Relaxed structures: CN

In CN, every C atom was replaced by Si or Ge. Each began in the structure of CN, and the atoms and the lattice relaxed within its symmetry.

CN (Pnnm), relaxed in LDA (VASP):
{"group": "Pnnm", "cell": {"a": 3.915, "b": 5.242, "c": 2.352}, "sites": [["C", "4g", 0.0484, 0.1466, 0], ["N", "4g", 0.2415, 0.1928, 0.5]]}

GeN (Pnnm), relaxed in r2SCAN (our DFT code):
{"group": "Pnnm", "cell": {"a": 4.946, "b": 7.706, "c": 3.063}, "sites": [["Ge", "4g", 0.06, 0.155, 0], ["N", "4g", 0.2497, 0.7074, 0]]}

GeN (Pnnm), relaxed in LDA (VASP):
{"group": "Pnnm", "cell": {"a": 4.928, "b": 7.652, "c": 3.046}, "sites": [["Ge", "4g", 0.0585, 0.1549, 0], ["N", "4g", 0.2484, 0.2081, 0.5]]}

GeN (Pnnm), relaxed in r2SCAN+D3(BJ) (our DFT code):
{"group": "Pnnm", "cell": {"a": 4.94, "b": 7.667, "c": 3.057}, "sites": [["Ge", "4g", 0.0602, 0.1549, 0], ["N", "4g", 0.2498, 0.7076, 0]]}
